Relaxed surfaces of NbCo2 (Fd-3m)

Miller indices refer to the conventional cell with roughly a = 6.7 Å. A slab's termination, or an adsorbate's site, needn't be the most stable one. Unless it was free, the lattice is the bulk crystal's, which may come from another functional.

A (111) slab (8 Co and 4 Nb atoms, net moment 3.3 μB), relaxed in RPBE with the first 6 atoms held:
12
Lattice="4.7924 0 0 -2.3962 4.1503 0 0 0 21.1386" pbc="T T F"
Co 0.013 1.391 6.201
Co 2.383 1.391 6.201
Co 1.198 3.443 6.201
Nb -1.198 3.459 7.607
Co 3.594 0.692 8.096
Nb 1.198 2.075 8.586
Co -1.198 2.087 10.071
Co -2.386 4.144 10.071
Co -0.011 4.144 10.071
Nb 1.198 2.075 11.394
Co -1.198 3.459 12.098
Nb 3.594 0.692 12.252

A (111) slab (8 Co and 4 Nb atoms, net moment 3 μB), relaxed in RPBE with the first 6 atoms held:
12
Lattice="4.7924 0 0 -2.3962 4.1503 0 0 0 21.1386" pbc="T T F"
Nb 3.594 0.692 6.395
Co -1.198 3.459 6.557
Nb 1.198 2.075 7.247
Co 0 0 8.586
Co 2.396 0 8.586
Co -1.198 2.075 8.586
Nb 1.198 2.075 10.052
Co 3.594 0.692 10.532
Nb -1.198 3.459 11.213
Co 0.012 1.39 12.452
Co 2.384 1.39 12.452
Co 1.198 3.445 12.452

A (111) slab with H added as an adsorbate (24 Co, 1 H and 12 Nb atoms, net moment 9.7 μB), relaxed in RPBE with the first 18 atoms held:
37
Lattice="0 8.3007 0 -7.1886 4.1503 0 0 0 21.1386" pbc="T T F"
Co -2.41 1.391 6.201
Co -3.594 3.443 6.201
Co -7.175 5.542 6.201
Co -4.806 5.542 6.201
Co -2.383 5.542 6.201
Co -0.013 5.542 6.201
Co -5.99 7.593 6.201
Co -1.198 7.593 6.201
Co -4.779 9.692 6.201
Nb -5.99 3.459 7.607
Nb -1.198 3.459 7.607
Nb -3.594 7.609 7.607
Co -1.198 0.692 8.096
Co -3.594 4.842 8.096
Co -5.99 8.992 8.096
Nb -3.594 2.075 8.586
Nb -5.99 6.226 8.586
Nb -1.198 6.226 8.586
Co -4.82 4.144 10.036
Co -1.222 2.09 10.073
Co -0.021 4.145 10.06
Co -2.406 4.153 10.112
Co -3.609 6.238 10.079
Co -4.797 8.307 10.109
Co -2.423 8.297 10.055
Co -0.007 8.301 10.101
Co -6 10.393 10.051
Nb -3.573 2.074 11.425
Nb -1.229 6.222 11.387
Nb -6.001 6.253 11.385
Co -5.988 3.459 12.086
Co -1.163 3.459 12.105
Co -3.569 7.601 12.106
Nb -6.031 9.042 12.24
Nb -3.674 4.839 12.256
Nb -1.161 8.964 12.262
H -4.633 3.005 13

A (111) slab with H added as an adsorbate (24 Co, 1 H and 12 Nb atoms, net moment 10.2 μB), relaxed in RPBE with the first 18 atoms held:
37
Lattice="0 8.3007 0 -7.1886 4.1503 0 0 0 21.1386" pbc="T T F"
Co -2.41 1.391 6.201
Co -3.594 3.443 6.201
Co -7.175 5.542 6.201
Co -4.806 5.542 6.201
Co -2.383 5.542 6.201
Co -0.013 5.542 6.201
Co -5.99 7.593 6.201
Co -1.198 7.593 6.201
Co -4.779 9.692 6.201
Nb -5.99 3.459 7.607
Nb -1.198 3.459 7.607
Nb -3.594 7.609 7.607
Co -1.198 0.692 8.096
Co -3.594 4.842 8.096
Co -5.99 8.992 8.096
Nb -3.594 2.075 8.586
Nb -5.99 6.226 8.586
Nb -1.198 6.226 8.586
Co -2.38 4.138 10.046
Co -1.192 2.076 10.1
Co -4.793 4.146 10.091
Co -0.002 4.139 10.088
Co -3.595 6.22 10.102
Co -4.775 8.288 10.057
Co -2.397 8.284 10.081
Co -5.98 10.378 10.091
Co -7.172 12.435 10.056
Nb -5.955 6.199 11.382
Nb -1.197 6.299 11.381
Nb -3.652 10.337 11.378
Co -6.006 3.476 12.109
Co -1.23 3.482 12.109
Co -3.613 7.621 12.109
Nb -1.185 0.774 12.261
Nb -3.485 4.769 12.273
Nb -6.052 8.93 12.254
H -1.88 4.048 13.439

A (111) slab with H added as an adsorbate (24 Co, 1 H and 12 Nb atoms, net moment 7.3 μB), relaxed in RPBE with the first 18 atoms held:
37
Lattice="0 8.3007 0 -7.1886 4.1503 0 0 0 21.1386" pbc="T T F"
Nb -1.198 0.692 6.395
Nb -3.594 4.842 6.395
Nb -5.99 8.992 6.395
Co -5.99 3.459 6.557
Co -1.198 3.459 6.557
Co -3.594 7.609 6.557
Nb -3.594 2.075 7.247
Nb -5.99 6.226 7.247
Nb -1.198 6.226 7.247
Co 0 0 8.586
Co -1.198 2.075 8.586
Co -4.792 4.15 8.586
Co -2.396 4.15 8.586
Co 0 4.15 8.586
Co -3.594 6.226 8.586
Co -4.792 8.301 8.586
Co -2.396 8.301 8.586
Co -5.99 10.376 8.586
Nb -3.594 2.075 10.045
Nb -1.198 6.226 10.045
Nb -5.99 6.226 10.067
Co -1.195 0.694 10.537
Co -3.597 4.844 10.537
Co -5.99 8.989 10.537
Nb -5.99 3.471 11.208
Nb -1.188 3.453 11.208
Nb -3.605 7.603 11.208
Co -3.579 3.442 12.434
Co -2.374 5.529 12.434
Co -0.007 5.555 12.434
Co -1.213 7.592 12.434
Co -4.785 9.706 12.434
Co -2.418 9.68 12.434
Co -0.003 1.382 12.463
Co -4.789 5.532 12.463
Co -5.99 7.612 12.463
H -5.99 6.226 13.507

A (111) slab with N added as an adsorbate (24 Co, 1 N and 12 Nb atoms, net moment 7.6 μB), relaxed in RPBE with the first 18 atoms held:
37
Lattice="0 8.3007 0 -7.1886 4.1503 0 0 0 21.1386" pbc="T T F"
Co -2.41 1.391 6.201
Co -3.594 3.443 6.201
Co -7.175 5.542 6.201
Co -4.806 5.542 6.201
Co -2.383 5.542 6.201
Co -0.013 5.542 6.201
Co -5.99 7.593 6.201
Co -1.198 7.593 6.201
Co -4.779 9.692 6.201
Nb -5.99 3.459 7.607
Nb -1.198 3.459 7.607
Nb -3.594 7.609 7.607
Co -1.198 0.692 8.096
Co -3.594 4.842 8.096
Co -5.99 8.992 8.096
Nb -3.594 2.075 8.586
Nb -5.99 6.226 8.586
Nb -1.198 6.226 8.586
Co -0.026 4.135 9.957
Co -1.214 2.081 10.064
Co -4.815 4.129 10.077
Co -2.4 4.134 10.064
Co -3.617 6.202 10.116
Co -4.822 8.259 10.071
Co -2.426 8.292 10.077
Co -0.032 8.292 10.116
Co -6.041 10.371 10.071
Nb -5.919 6.129 11.419
Nb -1.246 6.335 11.419
Nb -3.765 10.277 11.441
Co -0.964 3.594 12.056
Co -3.608 7.577 12.107
Co -6.025 11.763 12.107
Nb -1.318 0.967 12.336
Nb -3.416 4.6 12.336
Nb -6.105 8.926 12.253
N -2.431 2.747 12.828

A (111) slab with N added as an adsorbate (24 Co, 1 N and 12 Nb atoms, net moment 8.7 μB), relaxed in RPBE with the first 18 atoms held:
37
Lattice="0 8.3007 0 -7.1886 4.1503 0 0 0 21.1386" pbc="T T F"
Co -2.41 1.391 6.201
Co -3.594 3.443 6.201
Co -7.175 5.542 6.201
Co -4.806 5.542 6.201
Co -2.383 5.542 6.201
Co -0.013 5.542 6.201
Co -5.99 7.593 6.201
Co -1.198 7.593 6.201
Co -4.779 9.692 6.201
Nb -5.99 3.459 7.607
Nb -1.198 3.459 7.607
Nb -3.594 7.609 7.607
Co -1.198 0.692 8.096
Co -3.594 4.842 8.096
Co -5.99 8.992 8.096
Nb -3.594 2.075 8.586
Nb -5.99 6.226 8.586
Nb -1.198 6.226 8.586
Co -1.214 2.11 10.025
Co -3.596 6.26 10.015
Co -2.388 8.31 10.048
Co -5.995 10.421 10.014
Co -7.172 4.183 10.081
Co -2.391 4.176 10.098
Co -7.185 8.315 10.088
Co -4.781 8.326 10.078
Co -4.793 4.189 10.155
Nb -1.25 6.174 11.386
Nb -3.587 10.345 11.371
Nb -5.982 6.314 11.495
Co -1.173 3.403 12.089
Co -3.507 7.642 12.118
Co -6.032 11.648 12.082
Nb -1.196 8.958 12.228
Nb -5.993 9.159 12.288
Nb -3.644 4.805 12.394
N -4.61 6.425 12.965
